Relaxed structures from a DFT study of these cases:
- (1-ethyl-1,4-cyclohexadiene)(ethylbenzene)ruthenium adsorbed on a full inhibitor layer of (dimethylamino)trimethylsilane (bound by SiMe3(NMe2) + H* → SiC3H9* + C2H7N; 2.8 per nm²), less one molecule per cell, on amorphous SiO2 with 4.1 OH per nm²
- the reaction O-H* + Ru(PhEt)(Et-chd) → O-Ru(PhEt)(Et-chd·H)* (Ru(PhEt)(Et-chd) = (1-ethyl-1,4-cyclohexadiene)(ethylbenzene)ruthenium) at a full inhibitor layer of (dimethylamino)trimethylsilane (bound by SiMe3(NMe2) + H* → SiC3H9* + C2H7N; 2.8 per nm²), less one molecule per cell, on amorphous SiO2 with 4.1 OH per nm²
- the reaction Ru(PhEt)(Et-chd) → Ru(PhEt)* + Et-chd (Ru(PhEt)(Et-chd) = (1-ethyl-1,4-cyclohexadiene)(ethylbenzene)ruthenium) at a full inhibitor layer of (dimethylamino)trimethylsilane (bound by SiMe3(NMe2) + H* → SiC3H9* + C2H7N; 2.8 per nm²) on amorphous SiO2 with 4.1 OH per nm²
- the reaction Ru(PhEt)(Et-chd) → Ru(PhEt)* + Et-chd (Ru(PhEt)(Et-chd) = (1-ethyl-1,4-cyclohexadiene)(ethylbenzene)ruthenium) at a full inhibitor layer of (dimethylamino)trimethylsilane (bound by SiMe3(NMe2) + H* → SiC3H9* + C2H7N; 2.8 per nm²), less one molecule per cell, on amorphous SiO2 with 4.1 OH per nm²
- the reaction O-H* + Ru(PhEt)(Et-chd) → O-Ru(PhEt)(Et-chd·H)* (Ru(PhEt)(Et-chd) = (1-ethyl-1,4-cyclohexadiene)(ethylbenzene)ruthenium) at a full inhibitor layer of (dimethylamino)trimethylsilane (bound by SiMe3(NMe2) + H* → SiC3H9* + C2H7N; 2.8 per nm²) on amorphous SiO2 with 4.1 OH per nm²
- (1-ethyl-1,4-cyclohexadiene)(ethylbenzene)ruthenium adsorbed on a full inhibitor layer of (dimethylamino)trimethylsilane (bound by SiMe3(NMe2) + H* → SiC3H9* + C2H7N; 2.8 per nm²) on amorphous SiO2 with 4.1 OH per nm²

They can include metastable forms and reference structures, such as a clean host or a free molecule. Learned potentials proposed many of the starting structures, and made any amorphous part.

A slab (C12H44O60Si33), relaxed in r2SCAN+rVV10 with the first 34 atoms held:
149
Lattice="12.0481 0 0 -0.1842 12.0409 0 0 0 27.5" pbc="T T F"
H 6.495 8.504 6
H 1.397 2.37 6.221
H 5.891 4.253 6.189
H 11.44 11.547 6.235
O 0.269 11.591 6.618
O 0.771 2.226 6.933
O 8.161 3.645 7.092
H 10.633 4.226 7.212
Si 6.606 3.958 7.436
Si 6.571 8.685 7.449
Si 0.771 0.764 7.654
O 7.192 10.182 7.743
H 2.94 4.14 7.884
Si 9.444 3.98 8.027
O 5.941 2.668 8.148
O 7.549 7.546 8.092
O 5.076 8.57 8.086
O 2.237 0.405 8.21
O 6.488 5.182 8.481
O 9.145 0.083 8.704
O 11.695 0.874 8.784
O 9.067 5.368 8.81
O 3.884 10.753 8.875
O 9.703 2.679 8.951
Si 7.654 6.183 8.968
Si 7.948 10.878 9
Si 3.326 0.06 9.347
Si 10.2 1.178 9.301
Si 4.285 9.267 9.312
O 8.806 9.659 9.647
O 2.968 8.441 9.835
O 6.863 11.426 10.101
O 5.329 9.28 10.562
O 2.308 11.819 10.685
Si 3.033 4.304 9.328
O 3.069 5.898 9.463
O 4.477 1.157 9.663
Si 5.368 2.507 9.662
O 4.389 3.733 9.999
O 1.807 3.622 10.14
O 7.309 6.453 10.523
Si 2.867 7.022 10.574
O 6.564 2.615 10.767
O 10.33 1.073 10.902
Si 9.193 9.465 11.217
O 1.416 6.771 11.255
O 11.747 3.257 11.535
O 10.664 10.025 11.494
O 4.126 7.055 11.607
Si 1.318 3.33 11.659
O 9.013 7.95 11.727
Si 7.102 11.46 11.72
O 9.071 3.147 11.821
Si 10.497 2.319 11.919
Si 4.968 8.422 11.932
Si 7.604 2.418 11.989
Si 7.659 7.086 11.967
Si 1.964 0.309 12.11
O 7.932 0.847 12.076
O 8.17 10.337 12.1
O 1.98 1.94 12.196
O 0.261 11.881 12.295
O 6.409 7.984 12.515
O 1.728 4.58 12.635
Si 1.191 6.123 12.73
Si 11.388 10.66 12.791
O 5.888 11.252 12.771
O 3.992 9.29 12.885
O 7.929 5.959 13.074
O 2.661 11.621 13.249
O 11.728 6.104 13.315
O 0.27 9.44 13.306
O 10.765 1.83 13.418
O 7.077 2.828 13.464
H 9.368 3.868 13.517
O 1.93 7.218 13.693
Si 3.315 10.314 13.946
O 10.343 11.296 13.876
Si 1.126 8.51 14.317
O 9.363 4.205 14.422
Si 5.903 11.312 14.422
Si 10.286 0.753 14.525
Si 8.616 5.644 14.51
H 4.33 3.294 14.624
Si 7.34 1.958 14.838
O 9.728 6.787 14.839
O 6.214 0.807 14.859
O 8.753 1.164 14.883
Si 11.314 6.49 14.862
O 2.266 9.501 14.888
O 4.44 10.863 14.94
H 5.833 7.482 14.982
H 4.932 4.898 15.061
O 6.969 10.349 15.136
O 0.046 7.858 15.324
C 4.461 3.993 15.455
O 7.576 5.6 15.739
H 3.466 4.261 15.816
H 4.507 8.324 15.806
O 11.171 0.875 15.855
O 11.758 5.334 15.87
C 5.528 7.954 15.916
H 7.404 4.673 15.984
O 7.011 2.894 16.119
H 9.009 8.524 16.179
Si 6.68 9.321 16.44
H 10.991 9.893 16.379
H 4.347 1.015 16.693
H 5.519 7.17 16.677
Si 5.489 3.224 16.801
H 0.586 10.408 16.773
C 8.33 8.695 17.014
C 11.595 10.427 17.113
H 10.321 3.113 17.204
Si 11.207 0.133 17.346
H 1.577 3.496 17.304
H 8.591 11.777 17.357
C 4.687 1.693 17.478
Si 11.75 5.095 17.512
H 8.205 7.74 17.53
H 4.887 10.635 17.567
H 9.373 4.519 17.676
H 2.137 5.122 17.716
H 8.799 9.399 17.703
C 5.88 10.27 17.833
H 1.355 1.083 17.933
C 10.305 3.979 17.868
C 1.368 4.372 17.92
H 6.346 5.297 17.902
C 9.481 0.203 18.048
H 11.545 9.862 18.047
H 5.359 1.141 18.137
H 3.819 1.994 18.072
H 10.624 7.236 18.06
H 9.154 1.233 18.205
C 5.841 4.382 18.215
H 0.328 7.398 18.171
H 6.488 11.119 18.152
C 0.382 1.021 18.425
C 11.539 6.729 18.38
H 0.066 2.03 18.685
H 4.904 4.663 18.703
H 5.772 9.605 18.696
H 10.282 3.631 18.903
H 6.467 3.887 18.962
H 1.455 4.079 18.969
H 9.232 11.715 19.003
H 0.519 0.46 19.354
H 11.478 6.587 19.462

A slab (C12H44O60Si33), relaxed in r2SCAN+rVV10 with the first 34 atoms held:
149
Lattice="12.0481 0 0 -0.1842 12.0409 0 0 0 27.5" pbc="T T F"
H 6.495 8.504 6
H 1.397 2.37 6.221
H 5.891 4.253 6.189
H 11.44 11.547 6.235
O 0.269 11.591 6.618
O 0.771 2.226 6.933
O 8.161 3.645 7.092
H 10.633 4.226 7.212
Si 6.606 3.958 7.436
Si 6.571 8.685 7.449
Si 0.771 0.764 7.654
O 7.192 10.182 7.743
H 2.94 4.14 7.884
Si 9.444 3.98 8.027
O 5.941 2.668 8.148
O 7.549 7.546 8.092
O 5.076 8.57 8.086
O 2.237 0.405 8.21
O 6.488 5.182 8.481
O 9.145 0.083 8.704
O 11.695 0.874 8.784
O 9.067 5.368 8.81
O 3.884 10.753 8.875
O 9.703 2.679 8.951
Si 7.654 6.183 8.968
Si 7.948 10.878 9
Si 3.326 0.06 9.347
Si 10.2 1.178 9.301
Si 4.285 9.267 9.312
O 8.806 9.659 9.647
O 2.968 8.441 9.835
O 6.863 11.426 10.101
O 5.329 9.28 10.562
O 2.308 11.819 10.685
Si 3.029 4.303 9.328
O 3.064 5.898 9.463
O 4.478 1.157 9.662
Si 5.37 2.508 9.665
O 4.385 3.733 9.996
O 1.8 3.622 10.139
O 7.296 6.464 10.515
Si 2.864 7.022 10.574
O 6.556 2.623 10.782
O 10.327 1.081 10.903
Si 9.19 9.469 11.217
O 1.413 6.774 11.257
O 11.74 3.259 11.538
O 10.664 10.023 11.487
O 4.125 7.054 11.605
Si 1.31 3.329 11.657
O 9.009 7.953 11.724
Si 7.103 11.467 11.72
O 9.061 3.157 11.836
Si 10.483 2.329 11.922
Si 4.97 8.417 11.931
Si 7.597 2.423 12.008
Si 7.66 7.081 11.958
Si 1.962 0.311 12.107
O 7.934 0.852 12.068
O 8.167 10.339 12.101
O 1.977 1.941 12.194
O 0.257 11.886 12.283
O 6.405 7.965 12.528
O 1.719 4.579 12.633
Si 1.181 6.119 12.728
Si 11.396 10.658 12.778
O 5.886 11.261 12.77
O 3.997 9.284 12.89
O 7.96 5.928 13.029
O 2.653 11.614 13.245
O 11.714 6.105 13.306
O 0.289 9.44 13.281
O 10.75 1.84 13.425
O 7.08 2.811 13.489
H 9.362 3.825 13.696
O 1.922 7.208 13.697
Si 3.31 10.31 13.944
O 10.356 11.286 13.869
Si 1.122 8.508 14.308
Si 5.89 11.33 14.418
Si 10.288 0.739 14.52
Si 8.563 5.672 14.513
O 9.25 4.209 14.573
O 9.712 6.787 14.834
O 6.202 0.812 14.875
O 8.749 1.108 14.869
Si 7.353 1.947 14.871
Si 11.3 6.497 14.851
O 2.263 9.494 14.887
O 4.432 10.862 14.938
H 4.174 3.385 14.987
H 5.175 4.84 14.969
H 5.543 7.664 15.113
O 6.95 10.346 15.129
O 0.023 7.873 15.306
C 4.623 4.16 15.616
O 7.437 5.749 15.662
O 11.188 0.872 15.841
H 7.021 6.597 15.836
O 11.752 5.345 15.858
H 3.801 4.713 16.077
C 5.416 8.096 16.111
H 4.406 8.507 16.14
O 7.119 2.833 16.179
H 8.894 8.385 16.24
H 10.99 9.89 16.432
Si 6.658 9.445 16.509
H 0.604 10.394 16.744
H 5.439 7.286 16.848
H 4.44 1.239 16.903
Si 5.717 3.375 16.909
C 8.284 8.742 17.069
C 11.628 10.439 17.125
H 10.422 3.067 17.215
Si 11.279 0.16 17.342
H 1.65 3.599 17.315
H 8.656 11.912 17.418
Si 11.747 5.115 17.502
H 9.391 4.422 17.632
H 8.861 9.492 17.612
H 4.947 10.875 17.597
C 4.786 1.944 17.661
H 2.13 5.249 17.72
H 1.468 1.087 17.813
H 8.12 7.903 17.751
C 10.349 3.946 17.858
C 1.392 4.468 17.923
C 5.941 10.509 17.857
H 6.843 5.328 17.979
H 10.537 7.218 18.039
C 9.585 0.262 18.115
H 0.233 7.448 18.142
H 11.611 9.903 18.078
H 6.574 11.37 18.08
H 3.909 2.331 18.19
C 0.515 1.05 18.346
H 9.303 1.292 18.344
C 6.214 4.502 18.307
H 5.393 1.396 18.386
C 11.472 6.748 18.357
H 0.225 2.069 18.596
H 5.325 4.907 18.798
H 5.854 9.92 18.774
H 10.326 3.62 18.901
H 1.486 4.187 18.975
H 9.343 11.718 19.037
H 6.769 3.932 19.056
H 0.684 0.51 19.281
H 11.419 6.611 19.441

A slab (C28H66O60RuSi33), relaxed in r2SCAN+rVV10 with the first 34 atoms held:
188
Lattice="12.0481 0 0 -0.1842 12.0409 0 0 0 32.5" pbc="T T F"
H 6.495 8.504 6
H 1.397 2.37 6.221
H 5.891 4.253 6.189
H 11.44 11.547 6.236
O 0.269 11.591 6.618
O 0.771 2.226 6.933
O 8.161 3.645 7.092
H 10.633 4.226 7.212
Si 6.606 3.958 7.436
Si 6.571 8.685 7.449
Si 0.771 0.764 7.654
O 7.192 10.182 7.744
H 2.94 4.14 7.884
Si 9.444 3.98 8.027
O 5.941 2.668 8.148
O 7.549 7.546 8.092
O 5.076 8.57 8.086
O 2.237 0.405 8.21
O 6.488 5.182 8.481
O 9.145 0.083 8.704
O 11.695 0.874 8.784
O 9.067 5.368 8.81
O 3.884 10.753 8.875
O 9.703 2.679 8.951
Si 7.654 6.183 8.968
Si 7.948 10.878 9.001
Si 3.326 0.06 9.347
Si 10.2 1.178 9.301
Si 4.285 9.267 9.312
O 8.806 9.659 9.647
O 2.968 8.441 9.835
O 6.863 11.426 10.101
O 5.329 9.28 10.562
O 2.308 11.819 10.685
Si 3.046 4.314 9.325
O 3.072 5.907 9.459
Si 5.365 2.505 9.649
O 4.47 1.16 9.663
O 4.398 3.738 10.001
O 1.82 3.636 10.136
O 7.331 6.437 10.54
Si 2.851 7.023 10.577
O 6.6 2.598 10.697
O 10.358 1.107 10.905
O 1.391 6.748 11.247
Si 9.187 9.459 11.223
O 11.762 3.311 11.516
O 10.646 10.052 11.521
O 4.108 7.055 11.613
Si 1.331 3.349 11.651
O 9.009 7.945 11.737
Si 7.122 11.474 11.71
O 9.083 3.186 11.776
Si 7.637 2.43 11.916
Si 10.507 2.378 11.901
Si 4.965 8.417 11.926
Si 7.654 7.074 12.001
Si 1.97 0.318 12.11
O 7.971 0.857 12.05
O 8.166 10.336 12.102
O 1.977 1.95 12.179
O 0.26 11.914 12.307
O 6.401 7.993 12.512
O 1.753 4.591 12.643
Si 1.181 6.128 12.742
O 5.898 11.265 12.746
Si 11.349 10.727 12.81
O 3.99 9.295 12.871
O 7.874 5.996 13.165
O 2.671 11.626 13.25
O 7.027 2.853 13.338
O 10.787 1.933 13.419
O 11.762 6.031 13.428
O 0.218 9.518 13.375
O 1.911 7.291 13.634
H 4.401 2.309 13.651
H 9.409 4.03 13.788
Si 3.35 10.324 13.941
O 10.308 11.411 13.878
H 5.683 5.017 14.024
H 3.958 5.138 14.319
Si 1.122 8.562 14.31
Si 5.962 11.325 14.388
Si 10.267 0.875 14.529
H 3.018 2.795 14.608
C 4.016 2.353 14.672
O 9.142 4.304 14.672
Si 8.476 5.811 14.688
O 6.305 0.806 14.827
Si 7.301 2.071 14.751
C 4.929 5.092 14.812
O 9.707 6.903 14.77
O 8.763 1.383 14.881
Si 11.254 6.548 14.916
O 2.288 9.523 14.886
O 4.51 10.844 14.916
H 3.915 1.341 15.05
O 7.1 10.439 15.093
H 5.112 6.026 15.333
O 0.077 7.878 15.332
H 2.124 4.487 15.635
Si 5.041 3.477 15.747
H 2.467 6.212 15.733
H 2.105 0.354 15.95
O 11.107 0.97 15.885
O 6.693 3.066 15.873
O 7.51 6.009 15.918
O 11.518 5.498 16.11
H 11.598 10.163 16.079
C 2.23 5.328 16.326
H 9.45 9.134 16.269
H 1.782 1.965 16.574
H 8.216 7.957 16.678
Si 7.364 10.286 16.737
C 1.71 0.903 16.809
C 8.61 8.94 16.939
H 9.638 3.834 17.003
H 3.083 5.124 16.966
H 5.82 7.405 17.049
Si 12.015 0.35 17.124
H 5.05 9.341 17.075
C 11.794 10.535 17.084
H 9.118 0.193 17.158
H 7.414 0.612 17.334
Si 0.659 5.525 17.274
H 5.495 5.741 17.409
H 0.711 10.132 17.399
C 4.488 3.178 17.516
C 7.971 11.869 17.506
H 3.405 3.115 17.607
C 5.72 10.026 17.59
H 2.364 0.695 17.659
H 0.297 3.166 17.747
H 1.283 7.871 17.742
H 11.028 10.116 17.735
H 5.201 10.986 17.659
H 4.892 2.188 17.759
Ru 7.34 5.086 17.762
H 3.452 6.963 17.793
C 9.153 4.124 17.928
C 5.61 6.758 17.898
H 9.891 6.159 17.972
H 8.996 8.911 17.962
H 7.825 2.399 18.138
C 0.648 7.132 18.23
H 4.86 3.869 18.274
H 11.696 7.566 18.276
C 0.429 4.049 18.371
C 9.319 5.425 18.53
C 4.237 7.019 18.541
H 10.669 1.814 18.646
C 8.171 3.323 18.579
H 5.879 9.663 18.61
H 8.037 11.719 18.589
H 7.48 7.503 18.727
C 11.312 0.94 18.756
C 6.735 6.729 18.89
H 4.252 8.057 18.898
H 1.322 3.889 18.984
H 11.616 4.113 19.034
H 10.717 0.148 19.214
H 1.007 6.997 19.253
H 0.061 1.205 19.455
C 7.58 3.86 19.748
C 4.016 6.091 19.69
H 3.078 5.55 19.789
C 9.289 5.532 19.997
H 10.438 7.324 20.047
H 6.748 3.321 20.184
C 6.246 6.757 20.338
H 6.011 7.815 20.549
C 8.409 4.705 20.596
C 5.003 5.944 20.577
C 10.112 6.545 20.74
H -0.032 5.486 20.768
H 7.043 6.494 21.029
C 11.33 5.966 21.466
H 9.472 7.041 21.48
H 8.272 4.696 21.674
H 4 4.483 21.752
C 4.898 5.105 21.811
H 5.756 4.427 21.872
H 11.876 6.749 21.996
H 11.019 5.214 22.193
C 4.856 5.955 23.084
H 3.983 6.612 23.079
H 5.745 6.584 23.169
H 4.806 5.326 23.975

A slab (C28H66O60RuSi33), relaxed in r2SCAN+rVV10 with the first 34 atoms held:
188
Lattice="12.0481 0 0 -0.1842 12.0409 0 0 0 32.5" pbc="T T F"
H 6.495 8.504 6
H 1.397 2.37 6.221
H 5.891 4.253 6.189
H 11.44 11.547 6.236
O 0.269 11.591 6.618
O 0.771 2.226 6.933
O 8.161 3.645 7.092
H 10.633 4.226 7.212
Si 6.606 3.958 7.436
Si 6.571 8.685 7.449
Si 0.771 0.764 7.654
O 7.192 10.182 7.744
H 2.94 4.14 7.884
Si 9.444 3.98 8.027
O 5.941 2.668 8.148
O 7.549 7.546 8.092
O 5.076 8.57 8.086
O 2.237 0.405 8.21
O 6.488 5.182 8.481
O 9.145 0.083 8.704
O 11.695 0.874 8.784
O 9.067 5.368 8.81
O 3.884 10.753 8.875
O 9.703 2.679 8.951
Si 7.654 6.183 8.968
Si 7.948 10.878 9.001
Si 3.326 0.06 9.347
Si 10.2 1.178 9.301
Si 4.285 9.267 9.312
O 8.806 9.659 9.647
O 2.968 8.441 9.835
O 6.863 11.426 10.101
O 5.329 9.28 10.562
O 2.308 11.819 10.685
Si 3.043 4.314 9.325
O 3.064 5.908 9.463
Si 5.364 2.507 9.649
O 4.47 1.161 9.663
O 4.396 3.74 10
O 1.818 3.635 10.137
O 7.338 6.435 10.544
Si 2.848 7.025 10.581
O 6.601 2.603 10.692
O 10.36 1.107 10.905
Si 9.189 9.464 11.223
O 1.391 6.751 11.259
O 11.765 3.312 11.525
O 10.649 10.056 11.52
O 4.108 7.056 11.613
Si 1.334 3.351 11.654
O 9.013 7.95 11.738
Si 7.122 11.478 11.708
O 9.087 3.188 11.772
Si 7.638 2.437 11.91
Si 10.509 2.378 11.903
Si 4.967 8.417 11.927
O 7.967 0.863 12.049
Si 7.66 7.076 12.004
Si 1.972 0.32 12.11
O 8.169 10.342 12.102
O 1.981 1.951 12.18
O 0.263 11.916 12.312
O 6.402 7.99 12.512
O 1.762 4.591 12.646
O 5.893 11.267 12.737
Si 1.19 6.128 12.756
Si 11.351 10.727 12.811
O 3.992 9.296 12.872
O 7.892 6.009 13.177
O 2.676 11.63 13.248
O 7.03 2.869 13.33
O 10.781 1.929 13.42
O 0.221 9.516 13.371
O 11.782 6.02 13.464
O 1.92 7.294 13.643
H 4.388 2.364 13.651
H 9.421 4.037 13.781
Si 3.352 10.327 13.939
O 10.307 11.407 13.878
H 5.702 5.064 14.051
H 3.978 5.195 14.349
Si 1.128 8.568 14.312
Si 5.955 11.338 14.378
Si 10.255 0.869 14.528
H 3.012 2.851 14.618
Si 7.292 2.078 14.739
C 4.007 2.4 14.674
O 9.167 4.309 14.669
Si 8.499 5.814 14.699
O 6.283 0.823 14.806
C 4.948 5.132 14.84
O 9.73 6.902 14.798
O 8.749 1.376 14.87
Si 11.278 6.55 14.949
O 2.29 9.533 14.887
O 4.51 10.849 14.913
H 3.899 1.384 15.041
O 7.101 10.462 15.084
O 0.089 7.894 15.345
H 5.14 6.057 15.377
H 2.182 4.548 15.694
Si 5.049 3.504 15.754
H 2.5 6.277 15.779
O 11.08 0.965 15.89
O 6.694 3.073 15.865
O 7.535 5.999 15.933
H 2.092 0.398 15.973
O 11.557 5.523 16.161
H 11.696 10.161 16.164
H 9.441 9.155 16.28
C 2.274 5.395 16.379
H 1.734 2.023 16.54
H 8.207 7.975 16.688
Si 7.347 10.305 16.729
C 1.683 0.968 16.812
C 8.593 8.963 16.942
H 9.675 3.849 16.98
H 3.128 5.208 17.023
Si 11.998 0.392 17.144
H 5.036 9.341 17.07
H 9.082 0.227 17.166
H 5.937 7.46 17.154
C 11.807 10.578 17.165
H 7.37 0.624 17.328
Si 0.7 5.581 17.324
H 5.554 5.794 17.449
C 4.509 3.205 17.526
C 7.936 11.891 17.506
H 3.426 3.172 17.635
C 5.699 10.041 17.574
H 0.703 10.207 17.57
H 5.171 10.997 17.628
H 2.342 0.805 17.669
H 1.235 7.962 17.707
H 4.892 2.205 17.759
Ru 7.394 5.095 17.797
H 3.543 7.073 17.831
H 11 10.169 17.774
H 0.421 3.217 17.896
C 9.196 4.116 17.916
H 9.944 6.147 18.022
C 5.69 6.789 17.974
H 8.965 8.948 17.969
H 7.841 2.406 18.074
H 4.913 3.885 18.279
C 0.691 7.197 18.262
H 11.732 7.583 18.427
C 8.198 3.313 18.539
C 0.507 4.137 18.472
C 9.368 5.399 18.558
C 4.313 7.066 18.599
H 5.863 9.697 18.599
H 7.993 11.741 18.589
H 10.732 1.942 18.654
C 11.286 1.009 18.759
H 7.554 7.46 18.884
C 6.791 6.691 18.991
H 4.351 8.084 19.008
H 1.401 4.047 19.098
H 11.689 4.196 19.131
H 10.603 0.265 19.173
H 1.17 7.083 19.239
H 0.029 1.178 19.493
C 7.599 3.855 19.71
H 3.081 5.573 19.728
C 4.034 6.087 19.692
H 9.959 8.103 19.658
C 9.387 5.416 20.037
H 6.75 3.322 20.123
H 11.363 6.139 20.427
C 6.267 6.65 20.426
C 8.483 4.602 20.606
C 4.995 5.865 20.593
H 6.061 7.7 20.699
C 9.991 7.773 20.698
C 10.342 6.286 20.794
H 3.532 3.477 20.919
H 7.039 6.316 21.115
H 9.012 7.971 21.138
H 10.731 8.386 21.215
H 8.403 4.488 21.683
C 3.608 4.105 21.81
H 5.754 4.301 21.805
C 4.872 4.95 21.771
H 10.341 5.978 21.844
H 2.712 4.727 21.856
H 3.604 3.452 22.684
H 4.942 5.558 22.684

A slab (C12H44O60Si33), relaxed in r2SCAN+rVV10 with the first 34 atoms held:
149
Lattice="12.0481 0 0 -0.1842 12.0409 0 0 0 27.5" pbc="T T F"
H 6.495 8.504 6
H 1.397 2.37 6.221
H 5.891 4.253 6.189
H 11.44 11.547 6.235
O 0.269 11.591 6.618
O 0.771 2.226 6.933
O 8.161 3.645 7.092
H 10.633 4.226 7.212
Si 6.606 3.958 7.436
Si 6.571 8.685 7.449
Si 0.771 0.764 7.654
O 7.192 10.182 7.743
H 2.94 4.14 7.884
Si 9.444 3.98 8.027
O 5.941 2.668 8.148
O 7.549 7.546 8.092
O 5.076 8.57 8.086
O 2.237 0.405 8.21
O 6.488 5.182 8.481
O 9.145 0.083 8.704
O 11.695 0.874 8.784
O 9.067 5.368 8.81
O 3.884 10.753 8.875
O 9.703 2.679 8.951
Si 7.654 6.183 8.968
Si 7.948 10.878 9
Si 3.326 0.06 9.347
Si 10.2 1.178 9.301
Si 4.285 9.267 9.312
O 8.806 9.659 9.647
O 2.968 8.441 9.835
O 6.863 11.426 10.101
O 5.329 9.28 10.562
O 2.308 11.819 10.685
Si 3.008 4.297 9.328
O 3.025 5.894 9.454
O 4.472 1.161 9.663
Si 5.358 2.517 9.659
O 4.372 3.741 9.991
O 1.794 3.603 10.15
O 7.294 6.458 10.513
Si 2.856 7.017 10.57
O 6.545 2.643 10.763
O 10.333 1.097 10.91
Si 9.208 9.489 11.215
O 1.413 6.769 11.271
O 10.68 10.043 11.51
O 11.747 3.25 11.583
O 4.143 7.03 11.575
Si 1.315 3.311 11.675
O 9.018 7.969 11.704
Si 7.107 11.479 11.719
O 9.047 3.177 11.772
Si 10.453 2.355 11.941
Si 7.684 7.08 11.94
Si 4.98 8.395 11.912
Si 7.598 2.465 11.977
Si 1.997 0.293 12.127
O 7.893 0.881 12.075
O 8.193 10.37 12.097
O 1.996 1.925 12.212
O 0.303 11.859 12.373
O 6.42 7.963 12.524
O 1.734 4.568 12.643
Si 1.186 6.106 12.743
Si 11.388 10.655 12.829
O 5.9 11.226 12.773
O 4.005 9.241 12.876
O 8.001 5.953 13.035
O 2.738 11.597 13.238
O 10.688 1.85 13.449
O 7.055 2.875 13.449
O 11.733 6.083 13.352
O 0.226 9.41 13.369
O 1.942 7.2 13.693
Si 3.356 10.27 13.944
O 10.337 11.308 13.9
Si 1.139 8.48 14.337
Si 5.908 11.333 14.417
Si 10.191 0.757 14.533
Si 8.34 6.151 14.62
O 9.724 6.996 14.743
O 6.061 0.855 14.808
O 8.638 1.139 14.829
Si 7.239 1.953 14.788
H 4.15 3.198 14.786
H 4.942 4.779 14.787
H 6.68 7.625 14.766
H 1.871 0.989 14.931
Si 11.257 6.521 14.867
O 2.29 9.475 14.87
O 4.505 10.744 14.953
O 7.096 10.533 15.136
O 7.117 6.966 15.317
C 4.45 4.036 15.421
O 8.649 4.786 15.384
O 0.102 7.806 15.377
H 1.304 2.524 15.585
H 7.968 4.175 15.72
H 3.538 4.49 15.819
O 10.935 0.885 15.946
C 1.628 1.514 15.856
O 11.499 5.325 15.901
H 0.077 10.305 16.05
O 6.993 2.894 16.084
H 9.844 10.092 16.261
H 2.552 1.594 16.429
H 9.12 8.499 16.413
Si 0.29 0.628 16.795
Si 5.576 3.489 16.795
C 9.122 9.504 16.83
Si 7.459 10.298 16.761
C 0.392 10.839 16.944
H 6.044 8.277 17.077
H 1.444 10.608 17.122
H 4.611 1.244 17.276
H 6.578 5.701 17.313
H 8.575 0.494 17.366
H 10.231 2.994 17.359
H 5.143 9.756 17.446
H 6.818 0.477 17.547
H 1.54 3.86 17.519
C 6.115 9.265 17.533
Si 11.459 5.157 17.554
C 7.539 11.924 17.669
C 4.807 2.157 17.842
H 1.808 5.578 17.82
H 11.857 10.434 17.775
H 9.193 4.326 17.854
C 6.108 4.896 17.881
H 9.473 9.45 17.863
C 10.18 3.881 17.993
H 11.604 7.599 18.043
C 1.158 4.73 18.055
H 9.936 7.022 18.116
H 3.854 2.519 18.242
H 5.237 5.319 18.391
C 10.971 6.766 18.356
C 0.114 1.254 18.538
H 0.166 2.333 18.642
H 6.806 4.554 18.649
H 6.325 9.126 18.598
H 5.444 1.904 18.692
H 7.643 11.711 18.738
H 11.219 0.913 18.972
H 10.266 3.567 19.035
H 0.925 0.819 19.132
H 1.243 4.534 19.127
H 11.041 6.675 19.444
